Relaxed point defects in Ca2Bi10O17 (P1)

Each is one defect in a periodic cell, named by the atoms that it adds and removes. Nearby atoms may have rearranged, and its site needn't be the most stable one. Unless it was free, the lattice is the bulk crystal's, which may come from another functional.

Nb in place of one Bi atom (Bi29Ca6NbO51, charge +2), loosely relaxed in r2SCAN+rVV10:
87
Lattice="9.9387 -5.7323 0.0359 2.6746 6.1172 9.3609 0.6345 -8.1273 9.5864" pbc="T T T"
O 7.362 -4.424 0.596
O 1.534 -1.377 0.969
O 9.713 -5.099 2.437
O 5.73 -2.982 2.404
Bi 7.539 -4.289 2.681
Bi 3.715 -4.234 2.949
Bi 1.571 -1.069 3.148
Bi 5.448 -1.032 3.097
O 1.421 -3.561 3.626
O 3.565 -1.738 3.68
O 1.368 -0.965 5.838
O 9.016 -7.989 5.972
Bi 8.02 -2.421 6.03
O 6.172 -1.329 6.037
Bi 5.523 -6.071 6.089
Bi 0.911 -3.329 6.147
O 8.596 -0.196 6.09
O 6.403 -4.016 6.341
Bi 2.934 0.629 6.342
Bi 11.777 -1.535 6.622
Bi 6.796 0.897 6.577
Bi 9.482 -5.799 6.651
Bi 4.566 -2.676 6.66
Bi 7.384 -9.247 6.754
O 3.828 -5.254 7.173
O 4.403 2.365 7.341
O 11.171 -4.371 7.376
O 6.733 -7.033 7.458
O 3.675 -0.741 7.675
O 8.546 -2.616 8.05
O 1.389 -3.314 8.392
O 9.399 -6.563 8.526
O 2.585 3.91 8.54
O 5.128 -2.844 8.641
O 6.71 0.535 8.582
O 1.834 -6.877 8.736
O 7.73 -9.495 8.781
Nb 4.418 3.08 9.2
Ca 3.481 -4.265 9.442
Bi 7.161 -3.79 9.372
Ca 10.957 -3.332 9.53
Bi 8.681 -0.283 9.521
Ca 6.026 -10.932 9.568
Bi 9.864 -10.434 9.622
Ca 7.523 -7.372 9.645
Bi 11.249 -7.111 9.647
Ca 4.997 -0.711 9.571
Ca 12.159 0.28 9.581
Bi 3.848 -7.745 9.92
O 3.326 1.641 10.029
O 5.093 -5.833 10.264
O 7.118 -1.826 10.278
O 9.09 -4.248 10.364
O 5.936 2.583 10.364
O 9.724 -8.438 10.485
O 10.502 -1.231 10.524
O 5.691 -8.733 10.662
O 3.218 -2.222 10.713
O 1.798 -4.934 10.753
O 8.04 0.27 11.6
O 5.196 0.079 11.791
O 7.767 -6.613 11.86
O 10.649 -6.425 11.919
O 6.702 -3.923 11.927
O 3.261 -7.354 12.05
O 11.206 -3.552 12.021
O 9.309 -10.576 12.076
Bi 3.086 0.921 12.099
Bi 5.607 -5.713 12.306
Bi 9.069 -4.828 12.328
Bi 6.975 -1.602 12.387
Bi 9.532 -8.21 12.616
Bi 1.64 -5.723 12.619
Bi 10.814 -1.577 12.581
O 3.811 -4.529 12.798
Bi 3.435 -2.486 12.79
O 8.91 -2.239 13.146
O 11.47 -8.795 13.556
Bi 10.759 -6.558 15.556
O 4.291 -2.988 15.622
Bi 6.214 -3.88 15.798
O 6.639 -1.754 15.797
O 11.88 -4.519 15.877
Bi 4.849 -0.59 16.094
O 9.104 -5.703 16.611
O 11.818 -7.756 16.961
O 6.582 -3.879 17.866

Nb in place of one Bi atom (Bi29Ca6NbO51), loosely relaxed in r2SCAN+rVV10:
87
Lattice="9.9387 -5.7323 0.0359 2.6746 6.1172 9.3609 0.6345 -8.1273 9.5864" pbc="T T T"
O 7.191 -4.404 0.724
O 1.74 -1.223 1.017
O 9.781 -5.078 2.413
Bi 7.571 -4.3 2.811
Bi 3.613 -4.226 3.093
O 5.796 -3.07 3.116
Bi 5.37 -1.046 3.237
Bi 1.632 -0.763 3.236
O 3.485 -1.831 3.7
O 6.449 -1.455 5.935
O 8.946 -8.152 6.004
Bi 5.548 -6.003 6.088
O 10.932 -2.529 6.064
Bi 8.469 -2.383 6.11
Bi 0.919 -3.375 6.158
O 8.61 -0.218 6.376
Bi 2.562 0.669 6.366
O 6.539 -4.06 6.477
Bi 4.757 -2.651 6.533
O 3.865 2.834 6.505
O 1.216 -1.223 6.576
Bi 6.49 0.621 6.603
Bi 7.348 -9.605 6.66
Bi 9.045 -6.095 6.744
Bi 2.255 -6.728 6.766
Nb 2.371 4.14 6.819
O 4.346 -0.368 7.081
O 3.917 -5.267 7.283
O 6.969 -6.878 7.352
O 1.294 -3.672 8.194
O 8.715 -2.636 8.182
O 5.074 -2.758 8.57
O 6.573 0.571 8.644
O 7.705 -9.415 8.671
O 1.947 -7.217 8.728
O 2.392 3.801 8.665
O 9.217 -5.98 8.792
Bi 7.131 -3.794 9.246
Ca 6.147 -10.961 9.493
Bi 9.788 -10.44 9.533
Ca 3.587 -4.299 9.536
Ca 4.829 -0.713 9.564
Ca 12.144 0.236 9.633
Bi 4.611 2.889 9.567
Ca 7.436 -7.338 9.696
Bi 11.232 -6.925 9.705
Ca 10.7 -3.357 9.652
Bi 8.546 -0.247 9.706
Bi 3.889 -7.97 9.785
O 2.592 0.735 10.072
O 5.516 -5.684 10.232
O 9.568 -8.472 10.404
O 6.895 -1.896 10.384
O 6.494 2.598 10.55
O 1.705 -4.95 10.565
O 3.157 -2.153 10.592
O 10.437 -1.179 10.604
O 5.82 -8.894 10.742
O 8.791 -3.95 10.689
O 10.632 -6.424 11.776
O 5.078 0.043 11.766
O 7.987 0.225 11.772
O 3.395 -7.285 11.861
O 7.764 -6.567 11.937
O 4.1 2.648 11.938
O 11.12 -3.514 12.1
O 9.313 -10.592 12.186
O 3.838 -4.438 12.194
Bi 2.936 0.855 12.164
Bi 5.567 -5.791 12.332
Bi 9.486 -8.19 12.504
Bi 1.668 -5.562 12.533
Bi 6.893 -1.6 12.492
Bi 8.911 -4.733 12.557
Bi 3.44 -2.457 12.661
Bi 10.779 -1.549 12.656
O 6.721 -3.985 12.777
O 11.463 -8.884 13.2
O 8.874 -2.223 13.238
O 4.38 -2.815 15.403
Bi 10.791 -6.795 15.567
Bi 6.279 -3.886 15.673
O 11.865 -4.643 15.789
O 6.749 -1.728 15.85
O 9.335 -5.678 16.632
O 12.065 -7.895 16.877
O 6.642 -3.998 17.815

Nb in place of one Bi atom (Bi29Ca6NbO51, charge +1, atomic moments summing to 0.7 μB), loosely relaxed in r2SCAN+rVV10:
87
Lattice="9.9387 -5.7323 0.0359 2.6746 6.1172 9.3609 0.6345 -8.1273 9.5864" pbc="T T T"
O 7.14 -4.331 0.763
O 1.79 -1.21 0.79
O 9.936 -5.291 2.5
Bi 7.469 -4.289 2.839
Bi 1.713 -0.806 2.936
Bi 3.627 -4.374 2.971
Bi 5.139 -1.071 3.16
O 5.763 -3.092 3.349
O 3.108 0.278 4.651
Bi 5.572 -6.182 6.014
Bi 8.236 -2.432 6.11
O 9.084 -7.992 6.16
Bi 0.977 -3.298 6.192
O 6.403 -1.387 6.225
O 8.729 -0.233 6.201
O 6.566 -4.101 6.396
Nb 2.89 0.687 6.419
O 3.74 2.493 6.362
O 1.455 -1.039 6.511
Bi 7.428 -9.353 6.618
Bi 4.817 -2.833 6.574
Bi 6.893 0.829 6.614
Bi 1.984 4.059 6.605
Bi 9.477 -5.802 6.721
O 3.911 -5.248 7.061
O 11.135 -4.2 7.078
O 6.722 -7.182 7.395
O 4.096 -0.287 7.442
O 1.355 -3.584 8.23
O 8.673 -2.663 8.155
O 7.748 -9.505 8.643
O 5.098 -2.898 8.6
O 2.491 3.834 8.581
O 2.083 -6.951 8.735
O 6.759 0.676 8.666
O 9.252 -5.962 8.754
Ca 10.759 -3.354 9.348
Ca 6.106 -10.997 9.38
Bi 9.795 -10.45 9.443
Ca 3.476 -4.355 9.422
Bi 7.253 -3.831 9.452
Ca 4.968 -0.791 9.51
Bi 4.563 2.877 9.458
Bi 4.05 -7.874 9.621
Ca 7.509 -7.402 9.597
Ca 12.29 0.208 9.555
Bi 8.657 -0.249 9.678
Bi 11.211 -6.917 9.785
O 5.282 -5.854 10.102
O 2.415 0.814 10.1
O 7.035 -1.829 10.31
O 9.553 -8.518 10.411
O 1.671 -4.902 10.637
O 3.18 -2.168 10.604
O 10.529 -1.248 10.617
O 6.467 2.815 10.6
O 5.9 -8.902 10.666
O 9.068 -3.905 10.673
O 3.472 -7.286 11.634
O 5.106 0.086 11.627
O 7.956 0.257 11.742
O 7.759 -6.556 11.769
O 10.596 -6.477 11.878
O 4.002 2.707 11.859
O 6.711 -3.962 12.088
Bi 2.901 0.908 12.147
Bi 5.527 -5.826 12.2
O 9.344 -10.683 12.281
O 3.799 -4.461 12.412
Bi 6.855 -1.696 12.43
Bi 9.364 -8.275 12.51
Bi 8.934 -4.802 12.496
Bi 1.646 -5.549 12.559
O 11.088 -3.605 12.646
Bi 3.339 -2.456 12.674
Bi 10.748 -1.561 12.68
O 11.378 -8.956 13.232
O 8.791 -2.176 13.243
Bi 10.927 -6.625 15.548
Bi 6.139 -3.97 15.585
O 4.324 -2.892 15.584
O 6.674 -1.783 15.664
O 11.974 -4.558 15.894
Bi 4.88 -0.631 16.059
O 9.25 -5.744 16.524
O 11.985 -7.657 17.009
O 6.642 -4.221 17.594

Nb in place of one Bi atom (Bi29Ca6NbO51, charge +3, atomic moments summing to 0.9 μB), loosely relaxed in r2SCAN+rVV10:
87
Lattice="9.9387 -5.7323 0.0359 2.6746 6.1172 9.3609 0.6345 -8.1273 9.5864" pbc="T T T"
O 7.065 -4.261 0.842
O 1.717 -1.253 0.813
O 9.834 -5.287 2.498
Bi 7.38 -4.198 2.915
Bi 1.608 -0.835 2.913
Bi 3.552 -4.337 3.021
Bi 5.553 -0.856 3.449
O 5.626 -2.972 3.499
O 3.632 -0.381 4.52
O 3.7 2.311 5.931
O 9.085 -7.996 6.121
Bi 5.595 -6.129 6.067
Bi 8.219 -2.383 6.141
O 1.464 -1.05 6.099
Bi 0.95 -3.344 6.175
Nb 2.969 0.517 6.171
O 6.374 -1.359 6.293
O 8.744 -0.209 6.265
O 6.542 -4.092 6.44
Bi 2.057 3.961 6.473
Bi 9.531 -5.82 6.617
Bi 4.787 -2.846 6.609
O 9.267 -10.627 6.708
Bi 7.396 -9.253 6.711
Bi 6.939 0.909 6.69
O 11.244 -4.313 6.886
O 3.9 -5.253 7.092
O 6.832 -7.073 7.428
O 3.974 -0.204 7.5
O 8.681 -2.694 8.165
O 1.27 -3.353 8.262
O 2.54 3.747 8.459
O 9.48 -6.068 8.689
O 5.069 -2.879 8.651
O 6.728 0.689 8.729
O 7.634 -9.392 8.76
O 2.122 -6.998 8.779
Ca 10.746 -3.387 9.28
Bi 9.711 -10.364 9.393
Ca 6.056 -10.934 9.502
Ca 3.473 -4.383 9.493
Bi 7.206 -3.769 9.451
Ca 4.957 -0.751 9.522
Ca 12.274 0.151 9.498
Bi 4.542 2.832 9.466
Bi 4.041 -7.893 9.734
Ca 7.471 -7.31 9.702
Bi 8.64 -0.19 9.723
Bi 11.182 -6.926 9.848
O 5.3 -5.931 10.122
O 2.387 0.764 10.101
O 7.035 -1.799 10.339
O 9.574 -8.435 10.452
O 1.562 -4.893 10.578
O 9.058 -4.044 10.613
O 3.089 -2.121 10.555
O 10.529 -1.301 10.559
O 6.398 2.836 10.653
O 5.796 -8.841 10.983
O 3.311 -7.234 11.683
O 5.079 0.08 11.659
O 7.947 0.285 11.795
O 7.719 -6.599 11.924
O 10.626 -6.447 11.901
O 3.956 2.693 11.927
O 3.77 -4.431 12.088
O 6.681 -3.943 12.106
Bi 5.497 -5.79 12.228
Bi 2.855 0.881 12.183
O 9.281 -10.606 12.343
Bi 1.604 -5.6 12.472
Bi 8.898 -4.732 12.524
Bi 6.844 -1.639 12.454
Bi 9.474 -8.23 12.586
O 11.067 -3.611 12.649
Bi 3.393 -2.482 12.645
Bi 10.723 -1.562 12.631
O 8.779 -2.241 13.168
O 11.458 -8.937 13.279
O 4.407 -2.987 15.465
Bi 10.933 -6.578 15.602
Bi 6.288 -3.937 15.568
O 6.75 -1.819 15.803
Bi 4.901 -0.711 16.107
O 9.276 -5.744 16.673
O 12.126 -7.663 16.906
O 6.599 -4.318 17.597

Nb in place of one Bi atom (Bi29Ca6NbO51, charge +3, atomic moments summing to 0.9 μB), loosely relaxed in HSE06:
87
Lattice="9.9387 -5.7323 0.0359 2.6746 6.1172 9.3609 0.6345 -8.1273 9.5864" pbc="T T T"
O 1.728 -1.256 0.822
O 7.019 -4.243 0.875
O 9.861 -5.286 2.494
Bi 7.35 -4.162 2.928
Bi 1.614 -0.82 2.907
Bi 3.526 -4.354 2.993
O 5.638 -2.928 3.501
Bi 5.546 -0.826 3.463
O 3.649 -0.372 4.536
O 3.675 2.289 5.942
Bi 5.615 -6.127 6.084
O 1.463 -1.059 6.077
O 9.087 -8.003 6.161
Bi 0.929 -3.361 6.181
Bi 8.214 -2.379 6.155
O 8.729 -0.221 6.237
Nb 2.97 0.51 6.175
O 6.377 -1.376 6.324
O 6.534 -4.1 6.445
Bi 2.071 3.953 6.483
Bi 9.572 -5.818 6.611
Bi 4.805 -2.849 6.612
O 9.245 -10.628 6.699
Bi 7.403 -9.241 6.732
Bi 6.956 0.895 6.694
O 11.245 -4.336 6.89
O 3.917 -5.283 7.087
O 6.809 -7.087 7.445
O 3.948 -0.199 7.509
O 1.262 -3.383 8.244
O 8.674 -2.699 8.162
O 2.536 3.742 8.461
O 5.056 -2.877 8.645
O 9.506 -6.112 8.672
O 6.735 0.652 8.711
O 7.634 -9.388 8.766
O 2.15 -7.037 8.751
Ca 10.744 -3.356 9.297
Bi 9.731 -10.34 9.391
Ca 6.059 -10.917 9.504
Ca 3.482 -4.375 9.493
Bi 7.217 -3.743 9.452
Ca 4.968 -0.753 9.505
Ca 12.296 0.143 9.484
Bi 4.557 2.851 9.467
Ca 7.477 -7.307 9.705
Bi 4.047 -7.877 9.762
Bi 8.637 -0.154 9.753
Bi 11.176 -6.895 9.883
O 5.288 -5.93 10.135
O 2.341 0.766 10.119
O 7.049 -1.798 10.347
O 9.594 -8.446 10.465
O 1.571 -4.935 10.551
O 9.052 -4.071 10.589
O 3.062 -2.11 10.557
O 10.518 -1.273 10.568
O 6.405 2.804 10.629
O 5.781 -8.829 11.017
O 5.067 0.085 11.639
O 3.313 -7.242 11.689
O 7.921 0.288 11.795
O 7.721 -6.571 11.911
O 10.606 -6.454 11.912
O 3.977 2.676 11.904
O 3.788 -4.399 12.078
O 6.7 -3.938 12.114
Bi 5.508 -5.754 12.219
Bi 2.85 0.91 12.172
O 9.299 -10.625 12.355
Bi 1.584 -5.61 12.447
Bi 6.859 -1.639 12.447
Bi 8.889 -4.737 12.498
Bi 9.48 -8.236 12.58
O 11.08 -3.575 12.601
Bi 3.364 -2.475 12.629
Bi 10.71 -1.546 12.62
O 8.781 -2.224 13.126
O 11.445 -8.934 13.237
O 4.414 -2.999 15.509
Bi 10.93 -6.585 15.633
Bi 6.282 -3.939 15.581
O 6.759 -1.837 15.762
Bi 4.949 -0.717 16.1
O 9.274 -5.777 16.687
O 12.084 -7.689 16.926
O 6.594 -4.311 17.595

Nb in place of one Bi atom (Bi29Ca6NbO51, charge +2), loosely relaxed in HSE06:
87
Lattice="9.9387 -5.7323 0.0359 2.6746 6.1172 9.3609 0.6345 -8.1273 9.5864" pbc="T T T"
O 7.006 -4.268 0.84
O 1.717 -1.25 0.837
O 9.817 -5.27 2.444
Bi 7.399 -4.147 2.88
Bi 1.554 -0.798 2.912
Bi 3.551 -4.345 3.006
Bi 5.538 -0.809 3.448
O 5.675 -2.9 3.473
O 3.635 -0.421 4.551
O 3.677 2.233 5.977
Bi 5.595 -6.147 6.058
Bi 8.201 -2.38 6.115
O 1.437 -1.079 6.13
O 9.07 -8.019 6.231
Bi 0.905 -3.39 6.152
O 6.361 -1.373 6.247
O 8.706 -0.234 6.248
Nb 2.945 0.454 6.191
O 6.539 -4.102 6.397
Bi 2.096 3.895 6.471
Bi 9.516 -5.808 6.629
Bi 4.808 -2.85 6.56
Bi 7.401 -9.299 6.717
Bi 6.94 0.894 6.687
O 11.236 -4.343 6.885
O 3.905 -5.294 7.069
O 6.752 -7.113 7.43
O 3.91 -0.271 7.531
O 8.654 -2.691 8.125
O 1.326 -3.559 8.18
O 2.523 3.719 8.459
O 5.098 -2.876 8.583
O 7.651 -9.42 8.745
O 9.39 -5.951 8.668
O 6.711 0.634 8.698
O 2.111 -7.024 8.758
Ca 10.744 -3.392 9.274
Ca 3.476 -4.318 9.405
Bi 7.244 -3.761 9.421
Ca 6.064 -10.906 9.493
Bi 9.778 -10.372 9.453
Ca 4.964 -0.787 9.532
Ca 12.279 0.124 9.46
Bi 4.565 2.851 9.496
Ca 7.563 -7.291 9.613
Bi 8.63 -0.17 9.746
Bi 4.037 -7.831 9.787
Bi 11.273 -6.865 9.757
O 2.415 0.858 10.133
O 5.204 -5.861 10.151
O 7.032 -1.819 10.338
O 9.61 -8.436 10.382
O 1.653 -4.879 10.576
O 9.047 -3.932 10.624
O 3.202 -2.146 10.618
O 10.512 -1.27 10.561
O 6.432 2.789 10.628
O 5.757 -8.802 11.001
O 3.289 -7.231 11.725
O 5.095 0.107 11.653
O 7.751 -6.527 11.808
O 10.631 -6.424 11.819
O 7.94 0.266 11.791
O 4.033 2.697 11.947
O 9.297 -10.601 12.193
Bi 5.52 -5.759 12.226
O 6.691 -3.945 12.163
Bi 2.867 0.928 12.168
O 3.767 -4.462 12.363
Bi 6.853 -1.648 12.438
Bi 9.493 -8.18 12.474
Bi 1.62 -5.556 12.47
Bi 8.91 -4.737 12.476
O 11.101 -3.548 12.632
Bi 10.687 -1.531 12.618
Bi 3.38 -2.46 12.657
O 11.42 -8.916 13.195
O 8.771 -2.218 13.157
Bi 10.915 -6.622 15.601
Bi 6.306 -3.931 15.601
O 4.433 -3.021 15.59
O 6.743 -1.826 15.745
O 11.887 -4.551 15.979
Bi 4.923 -0.716 16.108
O 9.262 -5.786 16.661
O 12.069 -7.708 16.903
O 6.618 -4.301 17.614

Nb in place of one Bi atom (Bi29Ca6NbO51, charge +1, atomic moments summing to 0.7 μB), loosely relaxed in HSE06:
87
Lattice="9.9387 -5.7323 0.0359 2.6746 6.1172 9.3609 0.6345 -8.1273 9.5864" pbc="T T T"
O 7.111 -4.321 0.787
O 1.806 -1.209 0.802
O 9.964 -5.29 2.512
Bi 7.462 -4.264 2.844
Bi 3.608 -4.389 2.945
Bi 1.734 -0.78 2.939
Bi 5.153 -1.058 3.151
O 5.781 -3.058 3.327
O 3.067 0.304 4.655
Bi 5.573 -6.185 6.045
Bi 8.226 -2.431 6.124
O 9.081 -7.996 6.191
Bi 0.965 -3.291 6.196
O 6.403 -1.398 6.244
O 8.725 -0.245 6.182
O 6.553 -4.103 6.398
Nb 2.881 0.692 6.422
O 3.717 2.489 6.38
O 1.442 -1.05 6.511
Bi 7.44 -9.348 6.629
Bi 4.827 -2.834 6.578
Bi 6.917 0.819 6.613
Bi 1.996 4.06 6.622
Bi 9.497 -5.804 6.728
O 3.916 -5.274 7.068
O 11.141 -4.218 7.103
O 6.7 -7.193 7.411
O 4.064 -0.291 7.44
O 1.339 -3.597 8.217
O 8.657 -2.669 8.155
O 7.747 -9.506 8.64
O 5.087 -2.894 8.595
O 6.774 0.638 8.644
O 2.478 3.842 8.593
O 2.104 -6.992 8.716
O 9.262 -5.992 8.745
Ca 6.107 -10.983 9.381
Bi 9.803 -10.433 9.431
Ca 3.485 -4.344 9.436
Ca 10.756 -3.335 9.362
Bi 7.263 -3.806 9.45
Ca 4.98 -0.789 9.494
Bi 4.574 2.9 9.475
Bi 4.057 -7.861 9.638
Ca 7.52 -7.403 9.597
Ca 12.308 0.208 9.556
Bi 8.655 -0.223 9.712
Bi 11.207 -6.896 9.801
O 5.27 -5.854 10.116
O 2.38 0.809 10.105
O 7.048 -1.833 10.323
O 9.559 -8.534 10.416
O 1.665 -4.934 10.608
O 3.166 -2.146 10.61
O 10.513 -1.232 10.632
O 6.468 2.783 10.58
O 5.898 -8.905 10.675
O 9.06 -3.93 10.653
O 3.483 -7.292 11.632
O 5.098 0.094 11.612
O 7.935 0.259 11.745
O 7.754 -6.546 11.773
O 4.012 2.689 11.84
O 10.569 -6.477 11.863
O 6.725 -3.96 12.11
Bi 2.898 0.925 12.131
Bi 5.532 -5.799 12.192
O 9.359 -10.694 12.306
O 3.811 -4.438 12.364
Bi 6.877 -1.704 12.429
Bi 9.387 -8.272 12.499
Bi 1.64 -5.546 12.532
Bi 8.926 -4.812 12.472
O 11.103 -3.581 12.608
Bi 3.339 -2.454 12.653
Bi 10.742 -1.556 12.672
O 11.388 -8.948 13.183
O 8.798 -2.168 13.209
Bi 10.929 -6.622 15.575
Bi 6.13 -3.982 15.599
O 4.33 -2.905 15.621
O 6.671 -1.803 15.64
O 11.957 -4.552 15.886
Bi 4.909 -0.649 16.062
O 9.255 -5.767 16.537
O 11.977 -7.658 17.017
O 6.634 -4.224 17.592

Nb in place of one Bi atom (Bi29Ca6NbO51), loosely relaxed in HSE06:
87
Lattice="9.9387 -5.7323 0.0359 2.6746 6.1172 9.3609 0.6345 -8.1273 9.5864" pbc="T T T"
O 7.012 -4.281 0.797
O 1.718 -1.24 0.87
O 9.686 -5.002 2.392
Bi 7.477 -4.194 2.836
Bi 3.537 -4.371 2.995
Bi 5.577 -0.911 3.398
O 5.63 -2.975 3.458
Bi 1.622 -0.463 3.53
O 3.717 -0.619 4.517
O 3.723 2.181 5.924
O 8.974 -8.043 6.07
Bi 5.589 -6.016 6.075
Bi 0.831 -3.424 6.092
Bi 8.189 -2.417 6.054
O 8.649 -0.238 6.115
Nb 2.904 0.522 6.131
O 6.354 -1.381 6.193
O 1.408 -1.268 6.266
O 6.508 -4.037 6.471
Bi 9.568 -5.831 6.64
Bi 4.687 -2.661 6.573
Bi 6.87 0.856 6.627
Bi 1.96 4.049 6.581
Bi 7.297 -9.224 6.706
O 11.286 -4.454 7.068
O 3.894 -5.336 7.186
O 3.951 -0.491 7.321
O 6.74 -7.061 7.408
O 8.744 -2.628 8.046
O 1.241 -3.626 8.117
O 2.438 3.728 8.528
O 5.036 -2.835 8.59
O 6.652 0.555 8.626
O 7.632 -9.357 8.721
O 2.037 -7.11 8.731
O 9.372 -6.014 8.675
Bi 7.167 -3.759 9.228
Bi 9.749 -10.373 9.435
Ca 10.734 -3.434 9.437
Ca 6.08 -10.878 9.487
Ca 4.896 -0.752 9.528
Ca 3.604 -4.35 9.582
Ca 12.289 0.136 9.57
Bi 4.564 2.902 9.555
Ca 7.506 -7.24 9.66
Bi 11.288 -6.956 9.667
Bi 8.606 -0.168 9.732
Bi 3.851 -8.019 9.856
O 2.569 0.707 9.999
O 5.64 -5.555 10.206
O 9.598 -8.447 10.376
O 6.975 -1.904 10.36
O 1.625 -4.839 10.521
O 8.851 -3.988 10.609
O 10.482 -1.18 10.55
O 6.475 2.657 10.564
O 3.195 -2.121 10.652
O 5.725 -8.845 10.962
O 10.653 -6.389 11.688
O 5.127 -0.017 11.722
O 3.236 -7.146 11.77
O 7.948 0.262 11.757
O 4.085 2.522 11.809
O 7.823 -6.554 11.925
O 3.862 -4.438 12.141
O 11.156 -3.544 12.105
Bi 2.892 0.801 12.059
O 9.197 -10.513 12.258
Bi 5.609 -5.747 12.277
Bi 1.594 -5.559 12.437
Bi 9.567 -8.15 12.481
Bi 8.981 -4.743 12.477
Bi 6.981 -1.662 12.47
Bi 10.892 -1.552 12.557
O 6.781 -3.986 12.745
Bi 3.518 -2.482 12.672
O 8.973 -2.141 13.178
O 11.541 -8.767 13.295
Bi 10.843 -6.609 15.592
Bi 6.28 -3.907 15.643
O 4.37 -3.022 15.646
O 6.701 -1.801 15.626
O 11.76 -4.548 15.93
Bi 4.938 -0.661 16.11
O 9.193 -5.824 16.667
O 11.942 -7.751 16.948
O 6.681 -4.069 17.706
